Relaxed crystal structures

CsLaNb2O7 (P4/mmm), relaxed in PBE:
{"group": "P4/mmm", "cell": {"a": 3.929, "c": 11.494}, "sites": [["Cs", "1a", 0, 0, 0], ["La", "1b", 0, 0, 0.5], ["Nb", "2h", 0.5, 0.5, 0.3026], ["O", "1d", 0.5, 0.5, 0.5], ["O", "2h", 0.5, 0.5, 0.1473], ["O", "4i", 0, 0.5, 0.3386]]}

BaNbO2N (Pmc21), relaxed in PBE:
{"group": "Pmc2_1", "cell": {"a": 4.034, "b": 6.053, "c": 6.07}, "sites": [["Ba", "2a", 0, 0.7232, 0.01], ["Nb", "2b", 0.5, 0.2173, 0.0231], ["O", "2a", 0, 0.2493, -0.0283], ["O", "2b", 0.5, 0.4798, 0.2093], ["N", "2b", 0.5, -0.0026, 0.2333]]}
